Relaxed structures from a DFT study of SiMe3(NHSiMe3) adsorbed on amorphous SiO2 with 2.1 OSiMe3 and 2.1 OH per nm²

They can include metastable forms and reference structures, such as a clean host or a free molecule. Learned potentials proposed many of the starting structures, and made any amorphous part.

A slab (C15H55NO60Si34), relaxed in r2SCAN+rVV10 with the first 34 atoms held:
165
Lattice="12.0481 0 0 -0.1842 12.0409 0 0 0 38" pbc="T T F"
H 6.495 8.504 5
H 1.397 2.37 5.221
H 5.891 4.253 5.189
H 11.44 11.547 5.236
O 0.269 11.591 5.618
O 0.771 2.226 5.933
O 8.161 3.645 6.092
H 10.633 4.226 6.212
Si 6.606 3.958 6.436
Si 6.571 8.685 6.449
Si 0.771 0.764 6.654
O 7.192 10.182 6.744
H 2.94 4.14 6.884
Si 9.444 3.98 7.027
O 5.941 2.668 7.147
O 7.549 7.546 7.092
O 5.076 8.57 7.086
O 2.237 0.405 7.21
O 6.488 5.182 7.481
O 9.145 0.083 7.704
O 11.695 0.874 7.784
O 9.067 5.368 7.81
O 3.884 10.753 7.875
O 9.703 2.679 7.951
Si 7.654 6.183 7.968
Si 7.948 10.878 8
Si 3.326 0.06 8.346
Si 10.2 1.178 8.301
Si 4.285 9.267 8.312
O 8.806 9.659 8.647
O 2.967 8.441 8.835
O 6.863 11.426 9.101
O 5.329 9.28 9.562
O 2.308 11.819 9.685
Si 3.019 4.294 8.326
O 3.046 5.892 8.427
O 4.474 1.161 8.661
Si 5.365 2.514 8.665
O 4.384 3.742 8.992
O 1.81 3.6 9.157
O 7.331 6.422 9.537
Si 2.857 7.008 9.548
O 6.536 2.626 9.797
O 10.327 1.085 9.909
O 1.398 6.752 10.208
Si 9.197 9.478 10.217
O 11.737 3.238 10.545
O 10.677 10.018 10.507
O 4.136 7.015 10.561
Si 1.303 3.305 10.671
O 9.002 7.969 10.725
Si 7.097 11.488 10.7
O 9.045 3.171 10.775
Si 10.452 2.348 10.93
Si 4.961 8.386 10.9
Si 7.603 2.452 11.004
Si 7.662 7.079 10.972
Si 2.008 0.281 11.143
O 7.912 0.868 11.089
O 8.179 10.372 11.103
O 1.974 1.916 11.22
O 0.318 11.819 11.383
O 6.407 7.993 11.487
O 1.672 4.576 11.638
Si 1.139 6.123 11.686
O 5.835 11.272 11.689
O 3.966 9.236 11.841
Si 11.395 10.62 11.824
O 7.939 6.044 12.171
O 11.667 6.184 12.246
O 2.749 11.594 12.27
O 10.707 1.844 12.437
O 0.195 9.381 12.414
O 7.115 2.831 12.508
O 1.927 7.197 12.629
Si 3.361 10.242 12.949
O 10.31 11.275 12.868
Si 1.143 8.444 13.344
Si 5.931 11.267 13.332
Si 10.268 0.734 13.523
H 8.028 10.48 13.464
Si 8.234 6.423 13.745
O 6.173 0.746 13.837
Si 7.319 1.885 13.825
Si 11.227 6.512 13.804
O 9.724 7.076 13.806
O 8.712 1.048 13.861
O 2.292 9.446 13.874
O 7.157 10.328 13.854
O 4.573 10.652 13.929
H 7.139 8.42 14.046
O 7.168 7.493 14.327
O 0.145 7.718 14.388
H 4.36 7.113 14.457
O 8.273 5.138 14.686
O 11.438 5.188 14.663
H 1.55 11.761 14.732
H 7.634 4.416 14.775
O 11.119 0.848 14.871
H 4.482 5.447 15.012
H 2.914 6.261 14.995
O 7.095 2.799 15.132
H 10.781 9.735 15.076
C 3.979 6.402 15.195
H 1.016 2.746 15.363
H 2.066 4.147 15.593
H 4.365 1.402 15.711
C 1.324 11.802 15.799
C 1.237 3.584 16.029
C 10.642 10.277 16.012
H 4.166 3.121 16.071
Si 11.538 11.908 16.083
H 1.998 0.651 16.2
Si 11.788 4.67 16.201
H 6.451 7.299 16.213
H 9.567 10.435 16.151
H 10.127 2.84 16.259
H 1.774 10.926 16.268
C 4.614 2.19 16.425
H 3.751 9.392 16.51
H 6.735 11.971 16.465
Si 6.45 2.363 16.635
H 9.428 4.402 16.686
C 10.298 3.76 16.823
H 10.98 9.62 16.819
H 0.947 6.718 16.897
Si 4.279 7.013 16.936
H 8.334 0.825 17.031
H 1.579 3.182 16.985
H 9.007 7.542 17.044
H 2.286 8.53 16.989
C 7.246 0.752 17.107
N 5.984 7.223 17.115
H 11.268 6.847 17.228
C 3.357 8.628 17.187
C 0.075 6.168 17.254
H 4.141 1.943 17.38
H 6.653 4.702 17.453
C 11.418 0.639 17.747
H 7.416 10.071 17.741
H 11.903 1.611 17.837
C 6.859 3.702 17.847
H 10.389 3.505 17.881
H 10.359 0.763 17.979
H 2.603 5.517 17.987
C 8.729 7.21 18.05
H 7.002 0.477 18.135
H 4.218 4.819 18.094
H 8.841 6.125 18.082
H 7.904 3.662 18.153
C 3.652 5.75 18.17
H 3.471 8.997 18.21
H 0.246 5.896 18.298
Si 6.978 7.739 18.428
H 11.663 12.022 18.509
C 6.985 9.6 18.627
H 6.245 3.57 18.743
H 5.974 9.999 18.749
H 9.443 7.646 18.753
H 3.736 6.106 19.199
H 7.579 9.915 19.49
H 6.285 5.899 19.962
C 6.38 6.984 20.032
H 5.411 7.388 20.335
H 7.088 7.21 20.834

A slab (C15H55NO60Si34), relaxed in r2SCAN+rVV10 with the first 34 atoms held:
165
Lattice="12.0481 0 0 -0.1842 12.0409 0 0 0 38" pbc="T T F"
H 6.495 8.504 5
H 1.397 2.37 5.221
H 5.891 4.253 5.189
H 11.44 11.547 5.236
O 0.269 11.591 5.618
O 0.771 2.226 5.933
O 8.161 3.645 6.092
H 10.633 4.226 6.212
Si 6.606 3.958 6.436
Si 6.571 8.685 6.449
Si 0.771 0.764 6.654
O 7.192 10.182 6.744
H 2.94 4.14 6.884
Si 9.444 3.98 7.027
O 5.941 2.668 7.147
O 7.549 7.546 7.092
O 5.076 8.57 7.086
O 2.237 0.405 7.21
O 6.488 5.182 7.481
O 9.145 0.083 7.704
O 11.695 0.874 7.784
O 9.067 5.368 7.81
O 3.884 10.753 7.875
O 9.703 2.679 7.951
Si 7.654 6.183 7.968
Si 7.948 10.878 8
Si 3.326 0.06 8.346
Si 10.2 1.178 8.301
Si 4.285 9.267 8.312
O 8.806 9.659 8.647
O 2.967 8.441 8.835
O 6.863 11.426 9.101
O 5.329 9.28 9.562
O 2.308 11.819 9.685
Si 3.016 4.292 8.329
O 3.016 5.889 8.444
O 4.472 1.163 8.662
Si 5.365 2.515 8.665
O 4.387 3.748 8.989
O 1.813 3.582 9.156
O 7.332 6.425 9.536
Si 2.852 7.012 9.562
O 6.542 2.62 9.79
O 10.344 1.096 9.907
Si 9.2 9.484 10.218
O 1.409 6.764 10.262
O 10.67 10.04 10.523
O 11.747 3.259 10.563
O 4.145 7.014 10.558
Si 1.316 3.306 10.677
O 9.012 7.971 10.718
Si 7.096 11.489 10.7
O 9.048 3.172 10.787
Si 10.463 2.357 10.933
Si 4.969 8.383 10.902
Si 7.608 2.442 10.999
Si 7.673 7.081 10.968
Si 2.019 0.278 11.143
O 7.935 0.861 11.073
O 8.17 10.364 11.105
O 1.974 1.91 11.227
O 0.344 11.794 11.419
O 6.415 7.989 11.491
O 1.73 4.567 11.639
Si 1.188 6.109 11.74
O 5.836 11.292 11.694
O 3.975 9.224 11.853
Si 11.398 10.608 11.851
O 7.964 6.047 12.162
O 2.799 11.605 12.24
O 11.734 6.101 12.348
O 10.727 1.835 12.429
O 0.173 9.337 12.414
O 7.089 2.799 12.495
O 1.966 7.201 12.676
Si 3.372 10.252 12.943
O 10.332 11.277 12.909
Si 5.943 11.251 13.34
Si 1.153 8.449 13.365
H 8.008 10.387 13.361
Si 10.281 0.751 13.539
Si 8.293 6.402 13.734
Si 7.319 1.877 13.831
O 9.765 7.095 13.785
O 7.159 10.277 13.809
O 6.194 0.721 13.876
O 8.727 1.082 13.86
Si 11.26 6.502 13.876
O 2.267 9.507 13.867
O 4.577 10.649 13.934
H 4.153 2.966 14.042
H 7.092 8.312 14.025
H 4.818 4.603 14.097
H 2.001 0.335 14.248
O 7.202 7.415 14.374
O 0.183 7.715 14.428
O 8.418 5.087 14.627
C 4.429 3.786 14.711
H 7.808 4.338 14.707
O 11.415 5.236 14.839
O 11.108 0.913 14.891
H 4.355 7.956 14.932
H 11.374 10.055 15.05
O 7.08 2.826 15.111
C 1.838 0.735 15.249
H 1.906 1.824 15.176
H 3.515 4.146 15.191
Si 0.179 0.249 15.926
H 2.653 0.388 15.886
H 4.677 6.513 15.883
H 3.063 7.233 15.891
C 4.134 7.458 15.878
Si 5.679 3.227 15.97
C 11.734 10.457 15.997
H 8.595 11.025 16.108
H 4.936 0.876 16.279
H 10.281 2.782 16.286
H 6.68 8.609 16.336
H 0.587 9.907 16.272
H 7.163 12.019 16.341
H 3.339 10.461 16.387
H 1.414 3.702 16.504
Si 11.359 5.016 16.491
H 6.605 5.443 16.647
H 9.136 4.041 16.749
H 10.97 10.236 16.747
H 1.731 5.419 16.768
C 5.11 1.739 16.924
C 10.149 3.671 16.904
H 9.799 6.866 16.901
C 7.951 11.477 16.867
C 1.052 4.598 17.014
C 6.181 4.571 17.148
H 11.464 7.443 17.051
N 6.216 9.09 17.102
C 10.795 6.608 17.272
Si 4.586 8.552 17.327
H 8.733 0.168 17.419
H 4.176 1.962 17.448
C 3.374 9.977 17.364
C -0.014 0.932 17.643
H 2.373 9.6 17.594
H 5.855 1.462 17.672
H 0.243 1.988 17.72
H 5.311 4.902 17.72
H 6.921 4.196 17.859
H 11.02 0.797 18.024
H 10.25 3.374 17.951
H 9.301 8.786 18.023
Si 7.234 10.164 17.995
H 1.119 4.421 18.091
H 3.62 10.73 18.115
H 0.663 0.374 18.298
H 10.721 6.512 18.358
C 8.672 9.259 18.779
C 4.379 7.597 18.93
H 5.156 6.838 19.044
H 3.407 7.095 18.963
H 5.441 11.606 18.985
H 9.305 9.945 19.35
C 6.245 10.974 19.361
H 8.329 8.474 19.458
H 4.432 8.257 19.799
H 5.808 10.238 20.039
H 6.91 11.607 19.956

A slab (C15H55NO60Si34), relaxed in r2SCAN+rVV10 with the first 34 atoms held:
165
Lattice="12.0481 0 0 -0.1842 12.0409 0 0 0 38" pbc="T T F"
H 6.495 8.504 5
H 1.397 2.37 5.221
H 5.891 4.253 5.189
H 11.44 11.547 5.236
O 0.269 11.591 5.618
O 0.771 2.226 5.933
O 8.161 3.645 6.092
H 10.633 4.226 6.212
Si 6.606 3.958 6.436
Si 6.571 8.685 6.449
Si 0.771 0.764 6.654
O 7.192 10.182 6.744
H 2.94 4.14 6.884
Si 9.444 3.98 7.027
O 5.941 2.668 7.147
O 7.549 7.546 7.092
O 5.076 8.57 7.086
O 2.237 0.405 7.21
O 6.488 5.182 7.481
O 9.145 0.083 7.704
O 11.695 0.874 7.784
O 9.067 5.368 7.81
O 3.884 10.753 7.875
O 9.703 2.679 7.951
Si 7.654 6.183 7.968
Si 7.948 10.878 8
Si 3.326 0.06 8.346
Si 10.2 1.178 8.301
Si 4.285 9.267 8.312
O 8.806 9.659 8.647
O 2.967 8.441 8.835
O 6.863 11.426 9.101
O 5.329 9.28 9.562
O 2.308 11.819 9.685
Si 3.014 4.297 8.33
O 3.005 5.893 8.457
O 4.471 1.165 8.662
Si 5.364 2.517 8.667
O 4.386 3.751 8.987
O 1.809 3.59 9.155
O 7.331 6.43 9.534
Si 2.842 7.018 9.575
O 6.533 2.62 9.805
O 10.344 1.096 9.905
Si 9.204 9.485 10.215
O 1.403 6.773 10.286
O 10.676 10.046 10.498
O 11.745 3.263 10.563
O 4.138 7.021 10.569
Si 1.314 3.315 10.677
O 9.017 7.973 10.718
Si 7.104 11.486 10.7
O 9.048 3.175 10.772
Si 10.461 2.359 10.926
Si 4.97 8.388 10.903
Si 7.614 2.439 11.003
Si 7.676 7.085 10.966
Si 2.022 0.294 11.141
O 7.942 0.859 11.071
O 8.178 10.364 11.105
O 1.983 1.925 11.222
O 0.34 11.822 11.398
O 6.416 7.988 11.492
O 1.723 4.572 11.646
O 5.849 11.286 11.701
Si 1.182 6.112 11.764
O 3.975 9.242 11.844
Si 11.417 10.614 11.818
O 7.974 6.039 12.149
O 0.231 9.35 12.332
O 2.795 11.633 12.253
O 10.715 1.833 12.42
O 11.736 6.095 12.4
O 7.131 2.783 12.515
O 1.965 7.2 12.7
Si 3.379 10.274 12.934
O 10.356 11.255 12.895
Si 1.161 8.478 13.34
Si 5.961 11.239 13.345
H 8.031 10.381 13.439
Si 10.319 0.728 13.526
Si 8.291 6.366 13.727
Si 7.368 1.85 13.843
O 9.746 7.095 13.804
O 7.157 10.249 13.828
O 6.233 0.705 13.886
O 8.766 1.035 13.89
Si 11.259 6.554 13.913
O 2.275 9.527 13.856
O 4.584 10.656 13.93
H 7.087 8.265 14.065
H 4.166 2.646 14.189
H 4.693 4.336 14.207
O 7.166 7.346 14.367
O 0.145 7.816 14.403
O 8.45 5.037 14.59
H 2.24 0.305 14.709
H 7.83 4.304 14.73
O 11.201 0.896 14.836
C 4.397 3.493 14.839
H 3.961 7.615 14.877
O 11.467 5.362 14.959
O 7.142 2.79 15.133
H 1.899 1.92 15.312
H 3.477 3.777 15.355
H 11.085 10.104 15.483
C 1.872 0.862 15.574
H 0.782 10.041 15.742
H 2.501 7.207 15.783
C 3.593 7.226 15.83
H 3.942 6.194 15.914
Si 0.154 0.313 16.026
Si 5.747 3.073 16.049
C -0.145 10.496 16.09
H 6.259 7.945 16.2
H 8.837 9.136 16.211
H 3.504 10.438 16.33
H 2.573 0.69 16.394
H 5.154 0.689 16.408
H 8.085 10.699 16.522
H 9.985 3.279 16.577
H 1.242 3.508 16.59
Si 11.505 5.236 16.621
H 6.425 5.403 16.607
H 1.914 5.13 16.794
C 5.401 1.542 17.042
H 9.138 4.756 17.012
H 10.524 7.49 17.024
N 5.922 8.395 17.046
C 8.487 9.804 17.005
C 1.091 4.471 17.08
H 0.233 7.535 17.14
H 11.737 10.147 17.111
C 10.062 4.199 17.161
C 6.146 4.503 17.16
Si 4.215 8.253 17.263
C 3.386 9.931 17.29
C 11.398 6.937 17.376
H 2.317 9.837 17.499
H 6.277 1.281 17.643
H 9.357 10.096 17.598
C 11.652 1.02 17.654
H 4.566 1.705 17.729
H 11.767 2.1 17.715
H 10.602 0.781 17.845
H 6.964 4.258 17.841
H 5.273 4.752 17.768
Si 7.19 8.97 18.062
H 3.82 10.569 18.064
H 10.14 3.932 18.218
H 1.156 4.309 18.16
H 8.379 6.805 18.317
H 0.195 0.572 18.458
H 11.318 6.86 18.464
H 6.083 11.075 18.779
H 2.687 7.262 18.947
C 3.77 7.399 18.874
H 4.238 6.415 18.955
C 7.989 7.56 19.005
C 6.501 10.204 19.288
H 8.819 7.899 19.631
H 7.258 7.066 19.65
H 4.08 7.983 19.744
H 5.717 9.775 19.916
H 7.294 10.554 19.953

A slab (C15H55NO60Si34), relaxed in r2SCAN+rVV10 with the first 34 atoms held:
165
Lattice="12.0481 0 0 -0.1842 12.0409 0 0 0 38" pbc="T T F"
H 6.495 8.504 5
H 1.397 2.37 5.221
H 5.891 4.253 5.189
H 11.44 11.547 5.236
O 0.269 11.591 5.618
O 0.771 2.226 5.933
O 8.161 3.645 6.092
H 10.633 4.226 6.212
Si 6.606 3.958 6.436
Si 6.571 8.685 6.449
Si 0.771 0.764 6.654
O 7.192 10.182 6.744
H 2.94 4.14 6.884
Si 9.444 3.98 7.027
O 5.941 2.668 7.147
O 7.549 7.546 7.092
O 5.076 8.57 7.086
O 2.237 0.405 7.21
O 6.488 5.182 7.481
O 9.145 0.083 7.704
O 11.695 0.874 7.784
O 9.067 5.368 7.81
O 3.884 10.753 7.875
O 9.703 2.679 7.951
Si 7.654 6.183 7.968
Si 7.948 10.878 8
Si 3.326 0.06 8.346
Si 10.2 1.178 8.301
Si 4.285 9.267 8.312
O 8.806 9.659 8.647
O 2.967 8.441 8.835
O 6.863 11.426 9.101
O 5.329 9.28 9.562
O 2.308 11.819 9.685
Si 3.01 4.295 8.329
O 3.01 5.892 8.449
O 4.471 1.163 8.66
Si 5.361 2.516 8.664
O 4.38 3.747 8.988
O 1.803 3.592 9.155
O 7.327 6.443 9.528
Si 2.849 7.015 9.567
O 6.533 2.62 9.794
O 10.338 1.1 9.907
Si 9.199 9.488 10.218
O 1.407 6.772 10.272
O 10.663 10.062 10.512
O 11.739 3.26 10.566
O 4.143 7.016 10.562
Si 1.307 3.313 10.676
O 9.017 7.976 10.723
Si 7.094 11.487 10.699
O 9.033 3.173 10.789
Si 10.45 2.362 10.934
Si 4.974 8.382 10.904
Si 7.596 2.439 11.005
Si 7.68 7.08 10.965
Si 2.019 0.291 11.14
O 7.929 0.859 11.073
O 8.165 10.36 11.11
O 1.981 1.923 11.22
O 0.338 11.824 11.405
O 6.416 7.975 11.505
O 1.717 4.572 11.643
Si 1.177 6.114 11.747
O 5.832 11.278 11.689
O 3.974 9.227 11.85
Si 11.399 10.632 11.835
O 7.991 6.003 12.109
O 2.793 11.616 12.243
O 10.706 1.843 12.431
O 11.723 6.111 12.358
O 0.195 9.361 12.366
O 7.065 2.779 12.501
O 1.95 7.202 12.691
Si 3.364 10.258 12.934
O 10.344 11.285 12.909
Si 1.138 8.469 13.344
H 7.96 10.271 13.331
Si 5.939 11.234 13.331
Si 10.267 0.755 13.537
Si 8.331 6.19 13.702
Si 7.3 1.855 13.836
H 4.268 3.074 13.812
O 9.734 7.014 13.819
O 7.131 10.249 13.827
O 6.176 0.699 13.874
O 8.707 1.06 13.858
H 4.989 4.687 13.912
Si 11.264 6.515 13.892
O 2.258 9.514 13.857
O 4.568 10.641 13.935
H 6.951 7.903 14.268
O 8.621 4.777 14.388
O 0.132 7.786 14.403
H 1.656 11.968 14.435
C 4.514 3.893 14.495
O 7.142 6.98 14.467
H 7.957 4.166 14.745
O 11.088 0.943 14.889
H 3.573 4.29 14.884
O 11.532 5.291 14.881
H 3.974 7.9 14.888
O 7.054 2.776 15.137
H 11.27 9.931 15.141
H 1.955 1.445 15.308
C 1.724 0.382 15.419
H 4.693 6.573 15.779
C 3.924 7.344 15.827
Si 5.619 3.298 15.868
H 2.944 6.859 15.861
Si 12.026 0.159 16.017
H 5.4 10.03 16.049
H 7.994 11.332 15.982
C 11.265 10.438 16.105
H 2.284 11.984 16.084
H 4.711 1.008 16.173
H 1.366 3.334 16.216
H 10.109 3.08 16.434
Si 11.632 5.035 16.521
H 6.61 5.483 16.534
H 10.237 10.415 16.475
H 2.042 4.925 16.574
H 8.498 8.402 16.575
H 2.21 9.824 16.58
C 4.839 1.892 16.8
C 1.237 4.23 16.826
H 11.874 9.845 16.791
H 9.273 4.547 16.945
N 5.496 9.567 16.946
H 7.13 0.271 17.007
C 10.199 3.979 17.048
C 6.153 4.63 17.043
C 7.676 11.499 17.013
H 3.848 2.197 17.15
H 0.383 7.3 17.097
H 10.67 7.233 17.156
Si 4.179 8.498 17.278
C 11.582 6.679 17.392
C 2.591 9.456 17.535
H 5.297 5.001 17.61
C 8.224 8.564 17.621
H 8.545 11.844 17.578
C 11.79 0.935 17.689
H 5.426 1.611 17.678
H 0.109 1.959 17.737
H 6.875 4.227 17.758
Si 6.967 9.944 17.775
H 1.362 3.949 17.875
H 10.74 0.939 17.985
H 7.827 7.619 18.002
H 1.816 8.827 17.98
H 10.299 3.673 18.093
H 9.136 8.79 18.181
H 2.747 10.314 18.194
H 0.295 0.346 18.427
H 11.615 6.546 18.477
C 4.525 7.53 18.842
H 3.802 6.712 18.924
H 5.524 7.09 18.86
C 6.652 10.252 19.594
H 4.409 8.153 19.731
H 5.863 10.994 19.741
H 6.363 9.345 20.127
H 7.56 10.632 20.07

A slab (C9H36O60Si32), relaxed in r2SCAN+rVV10 with the first 34 atoms held:
137
Lattice="12.0481 0 0 -0.1842 12.0409 0 0 0 31" pbc="T T F"
H 6.495 8.504 5
H 1.397 2.37 5.221
H 5.891 4.253 5.189
H 11.44 11.547 5.236
O 0.269 11.591 5.618
O 0.771 2.226 5.933
O 8.161 3.645 6.092
H 10.633 4.226 6.212
Si 6.606 3.958 6.436
Si 6.571 8.685 6.449
Si 0.771 0.764 6.654
O 7.192 10.182 6.744
H 2.94 4.14 6.884
Si 9.444 3.98 7.027
O 5.941 2.668 7.147
O 7.549 7.546 7.092
O 5.076 8.57 7.086
O 2.237 0.405 7.21
O 6.488 5.182 7.481
O 9.145 0.083 7.704
O 11.695 0.874 7.784
O 9.067 5.368 7.81
O 3.884 10.753 7.875
O 9.703 2.679 7.951
Si 7.654 6.183 7.968
Si 7.948 10.878 8
Si 3.326 0.06 8.346
Si 10.2 1.178 8.301
Si 4.285 9.267 8.312
O 8.806 9.659 8.647
O 2.967 8.441 8.835
O 6.863 11.426 9.101
O 5.329 9.28 9.562
O 2.308 11.819 9.685
Si 3.014 4.296 8.331
O 3.014 5.892 8.456
O 4.473 1.163 8.661
Si 5.366 2.515 8.669
O 4.384 3.746 8.989
O 1.806 3.599 9.161
O 7.319 6.435 9.529
Si 2.851 7.018 9.572
O 6.53 2.616 9.814
O 10.332 1.089 9.906
Si 9.206 9.47 10.209
O 1.41 6.784 10.277
O 10.689 10.012 10.467
O 11.734 3.25 10.559
O 4.141 7.021 10.57
Si 1.301 3.313 10.678
O 9.009 7.963 10.719
Si 7.104 11.475 10.7
O 9.041 3.161 10.797
Si 10.455 2.345 10.936
Si 4.965 8.394 10.908
Si 7.603 2.431 11.019
Si 7.663 7.081 10.965
Si 2.013 0.292 11.139
O 7.929 0.85 11.084
O 8.188 10.359 11.102
O 1.978 1.925 11.222
O 0.322 11.828 11.361
O 6.411 7.995 11.496
O 1.682 4.577 11.652
Si 1.157 6.124 11.745
O 5.85 11.254 11.697
O 3.955 9.242 11.841
Si 11.42 10.606 11.779
O 7.95 6.018 12.131
O 11.689 6.167 12.323
O 0.258 9.366 12.312
O 2.759 11.618 12.268
O 10.727 1.817 12.43
O 7.116 2.767 12.534
O 1.94 7.18 12.719
O 10.329 11.232 12.83
Si 3.359 10.263 12.945
Si 1.146 8.475 13.339
H 7.982 10.262 13.349
Si 5.955 11.206 13.341
Si 10.308 0.686 13.5
Si 8.26 6.315 13.719
O 9.698 7.082 13.793
O 7.147 10.215 13.831
O 6.237 0.669 13.884
O 8.766 1.018 13.888
Si 7.357 1.823 13.852
Si 11.221 6.573 13.854
O 2.272 9.497 13.878
O 4.571 10.645 13.931
H 7.019 8.16 14.161
O 7.112 7.227 14.395
O 0.089 7.841 14.381
O 8.476 4.951 14.522
H 7.802 4.285 14.718
O 11.217 0.759 14.815
O 11.476 5.333 14.822
H 4.039 2.401 15.075
O 7.133 2.741 15.154
H 10.571 9.677 15.228
H 0.607 2.721 15.712
H 1.359 10.958 15.664
H 5.398 5.196 15.776
H 9.139 10.534 15.812
H 1.903 3.908 15.872
H 4.564 0.967 15.955
C 4.453 2.05 16.024
C 10.192 10.323 16.021
Si 11.176 11.893 16.212
C 0.976 3.547 16.324
Si 6.055 2.897 16.437
Si 11.78 4.925 16.398
H 1.682 0.461 16.509
C 0.937 11.565 16.468
H 9.713 3.594 16.631
C 5.814 4.723 16.669
H 3.717 2.267 16.803
H 1.38 6.728 16.836
H 6.754 5.23 16.894
H 10.225 9.748 16.951
C 10.176 4.411 17.188
H 9.473 5.247 17.187
H 1.22 3.158 17.316
C 0.443 6.399 17.291
H 11.803 7.247 17.275
H 9.624 1.129 17.418
H 1.106 11.031 17.406
H 5.125 4.913 17.495
C 10.66 0.847 17.618
H 7.056 1.058 17.755
H 11.227 1.762 17.791
C 6.85 2.118 17.925
H 7.791 2.612 18.177
H 10.325 4.088 18.221
H 0.645 6.152 18.337
H 10.672 0.262 18.541
H 6.191 2.189 18.794
